Relaxed structures from a DFT study of these cases:
- P in place of one Ti atom 1.0 Å below the Si-terminated C49-TiSi2(021) surface; axes a < c < b
- P in place of one Ti atom 1.3 Å below the Si-terminated C49-TiSi2(021) surface; axes a < c < b
- P in place of one Ti atom 4.2 Å below the Si-terminated C49-TiSi2(021) surface; axes a < c < b
- P in place of one Ti atom 4.5 Å below the Si-terminated C49-TiSi2(021) surface; axes a < c < b

They can include metastable forms, forms that only their symmetry keeps from distorting, and reference structures, such as a clean host or a free molecule. Many lattices were held, and may come from another functional. Learned potentials proposed many of the starting structures, and made any amorphous part.

A slab (1 P, 48 Si and 23 Ti atoms), relaxed in rev-vdW-DF2 with the first 24 atoms held:
72
Lattice="9.3262 0 0 -3.2944 8.7249 0 0 0 25.3" pbc="T T F"
Si 5.663 0.383 5.5
Si 7.674 3.291 5.5
Si 0.358 6.2 5.5
Si 3.088 2.163 5.871
Si 5.099 5.072 5.871
Si -2.217 7.98 5.871
Ti 8.273 0.728 6.526
Ti 0.958 3.636 6.526
Ti 2.968 6.545 6.526
Ti 5.544 2.615 6.798
Ti -1.771 5.523 6.798
Ti 0.239 8.431 6.798
Si 1.403 1.179 7.454
Si 3.414 4.087 7.454
Si 5.425 6.996 7.454
Si 6.144 0.051 7.824
Si 8.154 2.959 7.824
Si 0.839 5.868 7.824
Si 4.296 1.328 8.66
Si 6.307 4.237 8.66
Si -1.009 7.145 8.66
Si 9.037 0.2 9.031
Si 1.721 3.109 9.031
Si 3.732 6.017 9.031
Ti 6.915 1.674 9.693
Ti -0.404 4.577 9.703
Ti 1.603 7.481 9.693
Ti 2.178 0.645 10.016
Ti 4.187 3.551 10.016
Ti 6.19 6.466 10.012
Si 0.046 2.113 10.629
Si 2.06 5.027 10.629
Si 4.057 7.941 10.624
Si 4.792 0.986 10.998
Si 6.788 3.908 10.994
Si -0.531 6.81 10.994
Si 2.95 2.259 11.867
Si 4.961 5.163 11.874
Si -2.351 8.077 11.874
Si 7.668 1.154 12.202
Si 0.359 4.049 12.207
Si 2.356 6.96 12.201
Ti 5.555 2.609 12.863
Ti -1.789 5.535 12.856
Ti 0.248 8.424 12.862
Ti 4.826 7.409 13.094
Ti 0.806 1.585 13.162
Ti 2.823 4.502 13.162
Si 8.026 3.09 13.786
Si 0.67 5.94 13.785
Si 6.036 0.125 13.881
Si 3.474 1.898 14.188
Si 5.43 4.835 14.232
Si -1.878 7.753 14.231
Si 8.762 0.257 14.998
Si 1.643 3.162 15.005
Si 3.58 6.256 14.995
Si 6.354 2.16 15.382
Si 0.948 7.832 15.378
Si -1.05 5.024 15.482
Ti 2.203 0.662 16.044
Ti 4.179 3.523 16.047
Ti 6.111 6.521 16.015
Ti -0.489 2.536 16.24
Ti 1.475 5.378 16.24
Si 4.874 0.924 16.846
Si 6.713 3.93 17.032
Si -0.581 6.873 17.031
Si 8.729 0.027 17.323
Si 1.86 3.01 17.337
Si 3.793 6.349 17.319
P 3.241 8.488 18.084

A slab (1 P, 48 Si and 23 Ti atoms), relaxed in rev-vdW-DF2 with the first 24 atoms held:
72
Lattice="9.3262 0 0 -3.2944 8.7249 0 0 0 25.3" pbc="T T F"
Si 5.663 0.383 5.5
Si 7.674 3.291 5.5
Si 0.358 6.2 5.5
Si 3.088 2.163 5.871
Si 5.099 5.072 5.871
Si -2.217 7.98 5.871
Ti 8.273 0.728 6.526
Ti 0.958 3.636 6.526
Ti 2.968 6.545 6.526
Ti 5.544 2.615 6.798
Ti -1.771 5.523 6.798
Ti 0.239 8.431 6.798
Si 1.403 1.179 7.454
Si 3.414 4.087 7.454
Si 5.425 6.996 7.454
Si 6.144 0.051 7.824
Si 8.154 2.959 7.824
Si 0.839 5.868 7.824
Si 4.296 1.328 8.66
Si 6.307 4.237 8.66
Si -1.009 7.145 8.66
Si 9.037 0.2 9.031
Si 1.721 3.109 9.031
Si 3.732 6.017 9.031
Ti 6.917 1.674 9.696
Ti -0.407 4.573 9.705
Ti 1.603 7.485 9.691
Ti 2.183 0.65 10.01
Ti 4.184 3.552 10.012
Ti 6.191 6.462 10.012
Si 0.049 2.112 10.632
Si 2.05 5.024 10.631
Si 4.061 7.943 10.62
Si 4.798 1.003 10.997
Si 6.783 3.899 11.003
Si -0.533 6.802 10.989
Si 2.951 2.27 11.867
Si 4.954 5.155 11.874
Si -2.354 8.086 11.856
Si 7.673 1.156 12.211
Si 0.337 4.034 12.223
Si 2.357 6.961 12.192
Ti 0.243 8.437 12.813
Ti 5.559 2.593 12.903
Ti -1.795 5.524 12.868
Ti 4.837 7.413 13.089
Ti 0.81 1.596 13.167
Ti 2.819 4.506 13.151
Si 7.998 3.067 13.843
Si 0.665 5.933 13.778
Si 6.049 0.121 13.855
Si 3.457 1.934 14.202
Si 5.404 4.845 14.235
Si -1.87 7.766 14.191
Si 8.799 0.262 15.012
Si 1.624 3.232 15.021
Si 3.557 6.291 14.983
Si 0.896 7.875 15.244
Si -1.056 5.009 15.515
Si 6.315 2.017 15.566
Ti 2.169 0.685 15.985
Ti 6.122 6.538 15.99
Ti 4.151 3.603 16.077
Ti -0.495 2.506 16.316
Ti 1.463 5.533 16.305
Si 4.727 0.72 16.921
Si -0.671 6.993 16.913
Si 6.683 3.931 17.028
Si 8.942 0.055 17.319
Si 1.857 3.083 17.343
Si 3.917 6.442 17.31
P 2.042 7.405 18.107

A slab (1 P, 48 Si and 23 Ti atoms), relaxed in rev-vdW-DF2 with the first 24 atoms held:
72
Lattice="9.3262 0 0 -3.2944 8.7249 0 0 0 25.3" pbc="T T F"
Si 5.663 0.383 5.5
Si 7.674 3.291 5.5
Si 0.358 6.2 5.5
Si 3.088 2.163 5.871
Si 5.099 5.072 5.871
Si -2.217 7.98 5.871
Ti 8.273 0.728 6.526
Ti 0.958 3.636 6.526
Ti 2.968 6.545 6.526
Ti 5.544 2.615 6.798
Ti -1.771 5.523 6.798
Ti 0.239 8.431 6.798
Si 1.403 1.179 7.454
Si 3.414 4.087 7.454
Si 5.425 6.996 7.454
Si 6.144 0.051 7.824
Si 8.154 2.959 7.824
Si 0.839 5.868 7.824
Si 4.296 1.328 8.66
Si 6.307 4.237 8.66
Si -1.009 7.145 8.66
Si 9.037 0.2 9.031
Si 1.721 3.109 9.031
Si 3.732 6.017 9.031
Ti 6.913 1.669 9.691
Ti -0.402 4.576 9.701
Ti 1.607 7.485 9.691
Ti 2.177 0.649 10.013
Ti 4.183 3.551 10.013
Ti 6.196 6.462 10.005
Si 0.047 2.116 10.639
Si 2.058 5.025 10.639
Si 4.062 7.937 10.625
Si 4.783 0.992 10.992
Si 6.794 3.898 10.99
Si -0.52 6.809 10.99
Si 2.949 2.259 11.881
Si 4.969 5.163 11.867
Si -2.348 8.069 11.867
Si 7.67 1.15 12.209
Si 0.356 4.052 12.234
Si 2.36 6.96 12.209
Ti -1.77 5.522 12.848
Ti 5.556 2.597 12.851
Ti 0.259 8.427 12.851
Ti 4.835 7.403 13.107
Ti 0.789 1.571 13.156
Ti 2.831 4.523 13.156
Si 8 3.072 13.818
Si 0.679 5.972 13.818
Si 6.043 0.12 13.87
Si 3.513 1.87 14.218
Si 5.471 4.817 14.199
Si -1.848 7.722 14.198
Si 8.802 0.214 15.043
Si 1.644 3.162 14.98
Si 3.637 6.23 15.043
Si 6.292 2.051 15.457
Si -1.043 5.019 15.513
Si 1.03 7.93 15.456
Ti 2.143 0.648 15.958
Ti 4.172 3.582 15.958
Ti 6.14 6.501 16.037
Ti -0.495 2.522 16.269
Ti 1.486 5.388 16.269
Si 6.68 3.879 17.002
Si -0.542 6.922 17.002
Si 4.649 1.085 17.056
Si 1.923 2.969 17.289
Si 8.985 0.256 17.389
Si 3.659 6.048 17.39
P 5.476 6.959 18.371

A slab (1 P, 48 Si and 23 Ti atoms), relaxed in rev-vdW-DF2 with the first 24 atoms held:
72
Lattice="9.3262 0 0 -3.2944 8.7249 0 0 0 25.3" pbc="T T F"
Si 5.663 0.383 5.5
Si 7.674 3.291 5.5
Si 0.358 6.2 5.5
Si 3.088 2.163 5.871
Si 5.099 5.072 5.871
Si -2.217 7.98 5.871
Ti 8.273 0.728 6.526
Ti 0.958 3.636 6.526
Ti 2.968 6.545 6.526
Ti 5.544 2.615 6.798
Ti -1.771 5.523 6.798
Ti 0.239 8.431 6.798
Si 1.403 1.179 7.454
Si 3.414 4.087 7.454
Si 5.425 6.996 7.454
Si 6.144 0.051 7.824
Si 8.154 2.959 7.824
Si 0.839 5.868 7.824
Si 4.296 1.328 8.66
Si 6.307 4.237 8.66
Si -1.009 7.145 8.66
Si 9.037 0.2 9.031
Si 1.721 3.109 9.031
Si 3.732 6.017 9.031
Ti 6.91 1.663 9.701
Ti -0.403 4.577 9.706
Ti 1.611 7.485 9.697
Ti 2.17 0.642 10.008
Ti 4.185 3.551 9.994
Ti 6.201 6.468 10.011
Si 0.046 2.113 10.629
Si 2.063 5.025 10.632
Si 4.075 7.935 10.64
Si 4.778 0.995 10.994
Si 6.785 3.892 10.987
Si -0.529 6.816 10.98
Si 2.935 2.261 11.847
Si 4.969 5.159 11.86
Si -2.313 8.053 11.948
Si 7.677 1.16 12.225
Si 0.342 4.048 12.217
Si 2.366 6.96 12.222
Ti -1.773 5.52 12.824
Ti 0.238 8.421 12.84
Ti 5.525 2.632 12.857
Ti 0.789 1.61 13.139
Ti 2.832 4.49 13.134
Ti 4.836 7.391 13.153
Si 6.026 0.191 13.811
Si 7.964 3.107 13.844
Si 0.675 5.966 13.777
Si 3.447 1.879 14.165
Si 5.473 4.908 14.251
Si -1.804 7.532 14.377
Si 9.01 0.208 15.009
Si 1.598 3.182 14.984
Si 3.547 6.119 14.987
Si 1.036 7.941 15.367
Si 6.295 2.095 15.458
Si -1.125 5.078 15.495
Ti 2.164 0.687 16.002
Ti 4.076 3.511 15.99
Ti -0.51 2.505 16.205
Ti 1.382 5.434 16.217
Ti 3.528 8.318 16.274
Si 6.087 4.911 16.73
Si 4.717 1.028 17.006
Si -0.443 7.092 17.034
Si 1.799 3.023 17.319
Si -0.068 0.206 17.37
Si 3.564 5.764 17.41
P 5.494 6.779 18.031

A slab (1 P, 48 Si and 23 Ti atoms), relaxed in rev-vdW-DF2 with the first 24 atoms held:
72
Lattice="9.3262 0 0 -3.2944 8.7249 0 0 0 25.3" pbc="T T F"
Si 5.663 0.383 5.5
Si 7.674 3.291 5.5
Si 0.358 6.2 5.5
Si 3.088 2.163 5.871
Si 5.099 5.072 5.871
Si -2.217 7.98 5.871
Ti 8.273 0.728 6.526
Ti 0.958 3.636 6.526
Ti 2.968 6.545 6.526
Ti 5.544 2.615 6.798
Ti -1.771 5.523 6.798
Ti 0.239 8.431 6.798
Si 1.403 1.179 7.454
Si 3.414 4.087 7.454
Si 5.425 6.996 7.454
Si 6.144 0.051 7.824
Si 8.154 2.959 7.824
Si 0.839 5.868 7.824
Si 4.296 1.328 8.66
Si 6.307 4.237 8.66
Si -1.009 7.145 8.66
Si 9.037 0.2 9.031
Si 1.721 3.109 9.031
Si 3.732 6.017 9.031
Ti 6.912 1.665 9.698
Ti -0.406 4.579 9.693
Ti 1.61 7.487 9.698
Ti 2.172 0.64 10.001
Ti 4.19 3.559 10.001
Ti 6.197 6.462 10.029
Si 0.048 2.111 10.624
Si 2.063 5.026 10.624
Si 4.077 7.927 10.642
Si 4.779 0.994 10.99
Si 6.781 3.901 10.983
Si -0.528 6.82 10.983
Si 2.938 2.267 11.835
Si 4.987 5.136 11.944
Si -2.316 8.062 11.944
Si 7.678 1.148 12.218
Si 0.35 4.057 12.195
Si 2.365 6.953 12.218
Ti 5.536 2.619 12.842
Ti -1.773 5.524 12.832
Ti 0.233 8.437 12.842
Ti 0.806 1.618 13.118
Ti 2.792 4.491 13.118
Ti 4.843 7.397 13.183
Si 6.008 0.145 13.789
Si 7.998 3.071 13.78
Si 0.679 5.974 13.78
Si 3.447 1.915 14.159
Si 5.626 4.84 14.377
Si -1.813 7.569 14.378
Si 9.012 0.256 15.014
Si 1.585 3.203 14.981
Si 3.67 6.02 15.014
Si 6.285 2.053 15.403
Si -1.128 5.079 15.41
Si 1.026 7.937 15.403
Ti 2.166 0.733 15.985
Ti 4.101 3.531 15.984
Ti -0.588 2.58 16.237
Ti 1.4 5.456 16.237
Ti 3.559 8.285 16.254
Si 6.547 3.917 16.944
Si -0.625 7.033 16.944
Si 4.716 1.039 17
Si 1.786 3.064 17.314
Si -0.113 0.318 17.41
Si 3.685 5.81 17.41
P 5.691 6.812 17.661

A slab (1 P, 48 Si and 23 Ti atoms), relaxed in rev-vdW-DF2 with the first 24 atoms held:
72
Lattice="9.3262 0 0 -3.2944 8.7249 0 0 0 25.3" pbc="T T F"
Si 5.663 0.383 5.5
Si 7.674 3.291 5.5
Si 0.358 6.2 5.5
Si 3.088 2.163 5.871
Si 5.099 5.072 5.871
Si -2.217 7.98 5.871
Ti 8.273 0.728 6.526
Ti 0.958 3.636 6.526
Ti 2.968 6.545 6.526
Ti 5.544 2.615 6.798
Ti -1.771 5.523 6.798
Ti 0.239 8.431 6.798
Si 1.403 1.179 7.454
Si 3.414 4.087 7.454
Si 5.425 6.996 7.454
Si 6.144 0.051 7.824
Si 8.154 2.959 7.824
Si 0.839 5.868 7.824
Si 4.296 1.328 8.66
Si 6.307 4.237 8.66
Si -1.009 7.145 8.66
Si 9.037 0.2 9.031
Si 1.721 3.109 9.031
Si 3.732 6.017 9.031
Ti 6.913 1.665 9.691
Ti -0.403 4.578 9.701
Ti 1.608 7.487 9.696
Ti 2.172 0.644 10.004
Ti 4.186 3.557 10.002
Ti 6.197 6.461 10.018
Si 0.049 2.111 10.633
Si 2.065 5.025 10.631
Si 4.073 7.925 10.634
Si 4.78 0.992 10.992
Si 6.785 3.897 10.98
Si -0.524 6.819 10.984
Si 2.946 2.261 11.855
Si 4.994 5.135 11.931
Si -2.318 8.056 11.933
Si 7.67 1.141 12.214
Si 0.356 4.06 12.213
Si 2.355 6.953 12.218
Ti 5.541 2.624 12.836
Ti -1.767 5.513 12.822
Ti 0.226 8.437 12.847
Ti 0.802 1.6 13.139
Ti 2.804 4.497 13.139
Ti 4.834 7.404 13.137
Si 5.993 0.137 13.787
Si 8.009 3.052 13.775
Si 0.677 5.98 13.823
Si 3.473 1.903 14.183
Si 5.633 4.858 14.351
Si -1.82 7.565 14.351
Si 1.618 3.181 14.993
Si 3.702 6.056 14.994
Si 9.01 0.191 15.066
Si 6.309 2.056 15.395
Si -1.137 5.03 15.427
Si 1.002 7.918 15.46
Ti 2.169 0.709 16.039
Ti 4.136 3.563 16.009
Ti -0.555 2.531 16.239
Ti 1.487 5.431 16.238
Ti 3.503 8.308 16.268
Si 4.726 1.085 16.985
Si 6.585 3.872 16.967
Si -0.586 6.798 16.955
Si 1.788 3.058 17.316
Si 3.914 5.946 17.308
Si 9.066 0.086 17.439
P -1.534 8.29 18.294

A slab (1 P, 48 Si and 23 Ti atoms), relaxed in rev-vdW-DF2 with the first 24 atoms held:
72
Lattice="9.3262 0 0 -3.2944 8.7249 0 0 0 25.3" pbc="T T F"
Si 5.663 0.383 5.5
Si 7.674 3.291 5.5
Si 0.358 6.2 5.5
Si 3.088 2.163 5.871
Si 5.099 5.072 5.871
Si -2.217 7.98 5.871
Ti 8.273 0.728 6.526
Ti 0.958 3.636 6.526
Ti 2.968 6.545 6.526
Ti 5.544 2.615 6.798
Ti -1.771 5.523 6.798
Ti 0.239 8.431 6.798
Si 1.403 1.179 7.454
Si 3.414 4.087 7.454
Si 5.425 6.996 7.454
Si 6.144 0.051 7.824
Si 8.154 2.959 7.824
Si 0.839 5.868 7.824
Si 4.296 1.328 8.66
Si 6.307 4.237 8.66
Si -1.009 7.145 8.66
Si 9.037 0.2 9.031
Si 1.721 3.109 9.031
Si 3.732 6.017 9.031
Ti 6.922 1.661 9.709
Ti -0.414 4.585 9.701
Ti 1.618 7.479 9.709
Ti 2.175 0.635 10.017
Ti 4.195 3.557 10.017
Ti 6.196 6.462 10.003
Si 0.061 2.123 10.628
Si 2.056 5.009 10.628
Si 4.111 7.904 10.648
Si 4.783 0.992 10.977
Si 6.742 3.928 10.986
Si -0.566 6.846 10.986
Si 2.97 2.245 11.86
Si 4.963 5.304 11.95
Si -2.482 8.025 11.95
Si 7.699 1.166 12.216
Si 0.353 4.054 12.218
Si 2.356 6.927 12.216
Ti 5.566 2.61 12.843
Ti -1.742 5.503 12.846
Ti 0.251 8.412 12.843
Ti 0.864 1.597 13.132
Ti 2.832 4.444 13.132
P 4.341 7.744 13.696
Si 8.028 3.037 13.824
Si 0.721 5.958 13.824
Si 5.786 0.298 13.874
Si 3.484 1.889 14.212
Si 5.588 4.749 14.249
Si -1.742 7.636 14.249
Si 9.086 0.238 15.038
Si 1.651 3.157 15.026
Si 3.713 5.957 15.038
Si 6.323 2.114 15.52
Si -0.981 4.977 15.473
Si 0.982 7.879 15.52
Ti 2.183 0.667 16.062
Ti 4.168 3.539 16.062
Ti 6.219 6.446 16.132
Ti 3.519 8.313 16.183
Ti -0.507 2.485 16.275
Ti 1.517 5.413 16.275
Si 4.72 1.035 17.035
Si 6.765 3.971 17.062
Si -0.598 6.81 17.062
Si 1.855 3.016 17.344
Si 9.151 0.103 17.359
Si 3.863 5.944 17.359

A slab (1 P, 48 Si and 23 Ti atoms), relaxed in rev-vdW-DF2 with the first 24 atoms held:
72
Lattice="9.3262 0 0 -3.2944 8.7249 0 0 0 25.3" pbc="T T F"
Si 5.663 0.383 5.5
Si 7.674 3.291 5.5
Si 0.358 6.2 5.5
Si 3.088 2.163 5.871
Si 5.099 5.072 5.871
Si -2.217 7.98 5.871
Ti 8.273 0.728 6.526
Ti 0.958 3.636 6.526
Ti 2.968 6.545 6.526
Ti 5.544 2.615 6.798
Ti -1.771 5.523 6.798
Ti 0.239 8.431 6.798
Si 1.403 1.179 7.454
Si 3.414 4.087 7.454
Si 5.425 6.996 7.454
Si 6.144 0.051 7.824
Si 8.154 2.959 7.824
Si 0.839 5.868 7.824
Si 4.296 1.328 8.66
Si 6.307 4.237 8.66
Si -1.009 7.145 8.66
Si 9.037 0.2 9.031
Si 1.721 3.109 9.031
Si 3.732 6.017 9.031
Ti 6.908 1.677 9.684
Ti -0.412 4.578 9.684
Ti 1.614 7.481 9.661
Ti 2.168 0.651 10.038
Ti 4.187 3.559 9.983
Ti 6.192 6.459 9.983
Si 0.03 2.128 10.625
Si 2.05 5.037 10.62
Si 4.054 7.936 10.62
Si 4.79 0.943 11.047
Si 6.775 3.913 10.977
Si -0.474 6.819 11.046
Si 2.951 2.41 11.859
Si 4.935 5.185 11.855
Si -2.495 8.021 11.86
Si 7.642 1.158 12.226
Si 0.332 4.075 12.226
Si 2.224 7.059 12.206
P 2.888 0.154 12.547
Ti 5.54 2.65 12.848
Ti -1.806 5.515 12.848
Ti 0.796 1.598 13.107
Ti 2.785 4.561 13.14
Ti 4.76 7.417 13.14
Si 5.94 0.188 13.8
Si 7.995 3.069 13.818
Si 0.638 6.009 13.8
Si 5.456 4.825 14.215
Si 3.639 1.727 14.306
Si -1.615 7.619 14.306
Si 9.016 0.208 14.974
Si 1.707 3.124 14.974
Si 3.608 6.102 15.003
Si 6.287 2.129 15.498
Si -1.055 4.999 15.498
Si 0.933 7.952 15.571
Ti 4.123 3.618 16.03
Ti 6.115 6.499 16.03
Ti 2.101 0.696 16.098
Ti -0.524 2.511 16.249
Ti 1.445 5.442 16.24
Ti 3.462 8.359 16.24
Si 4.694 1.113 17.08
Si 6.69 3.972 17.053
Si -0.667 6.849 17.08
Si 9.096 0.13 17.307
Si 1.808 3.078 17.307
Si 3.805 5.966 17.321

A slab (1 P, 48 Si and 23 Ti atoms), relaxed in rev-vdW-DF2 with the first 24 atoms held:
72
Lattice="9.3262 0 0 -3.2944 8.7249 0 0 0 25.3" pbc="T T F"
Si 5.663 0.383 5.5
Si 7.674 3.291 5.5
Si 0.358 6.2 5.5
Si 3.088 2.163 5.871
Si 5.099 5.072 5.871
Si -2.217 7.98 5.871
Ti 8.273 0.728 6.526
Ti 0.958 3.636 6.526
Ti 2.968 6.545 6.526
Ti 5.544 2.615 6.798
Ti -1.771 5.523 6.798
Ti 0.239 8.431 6.798
Si 1.403 1.179 7.454
Si 3.414 4.087 7.454
Si 5.425 6.996 7.454
Si 6.144 0.051 7.824
Si 8.154 2.959 7.824
Si 0.839 5.868 7.824
Si 4.296 1.328 8.66
Si 6.307 4.237 8.66
Si -1.009 7.145 8.66
Si 9.037 0.2 9.031
Si 1.721 3.109 9.031
Si 3.732 6.017 9.031
Ti 6.887 1.683 9.688
Ti -0.425 4.596 9.688
Ti 1.607 7.486 9.677
Ti 2.175 0.646 9.995
Ti 4.171 3.563 9.997
Ti 6.183 6.472 9.997
Si 0.04 2.122 10.621
Si 2.045 5.033 10.612
Si 4.057 7.942 10.612
Si 4.734 0.902 11.049
Si 6.76 3.923 10.973
Si -0.456 6.886 11.049
Si 4.912 5.201 11.838
Si 2.956 2.223 11.873
Si -2.319 8.083 11.874
Si 7.675 1.155 12.181
Si 0.347 4.045 12.181
Si 2.269 7.028 12.197
Ti 5.526 2.619 12.82
Ti -1.782 5.539 12.82
Ti 2.789 4.526 13.123
Ti 4.794 7.425 13.124
Ti 0.802 1.595 13.156
Si 5.948 0.202 13.76
Si 8.004 3.063 13.778
Si 0.628 5.998 13.759
Si 3.454 1.849 14.166
Si 5.466 4.818 14.167
Si -1.793 7.749 14.166
Si 8.93 0.243 15.015
Si 1.643 3.194 15.015
Si 3.618 6.096 15.016
P 0.919 7.962 15.118
Si 6.308 2.111 15.379
Si -1.031 4.986 15.379
Ti 2.19 0.635 16.027
Ti 4.132 3.64 15.99
Ti 6.097 6.482 15.99
Ti 1.43 5.532 16.229
Ti 3.373 8.342 16.229
Ti -0.525 2.512 16.252
Si 6.701 3.964 16.997
Si 4.802 1.511 17.197
Si -1 6.613 17.194
Si 9.123 0.102 17.33
Si 1.843 3.063 17.33
Si 3.869 5.922 17.354
Si 0.922 7.961 17.441
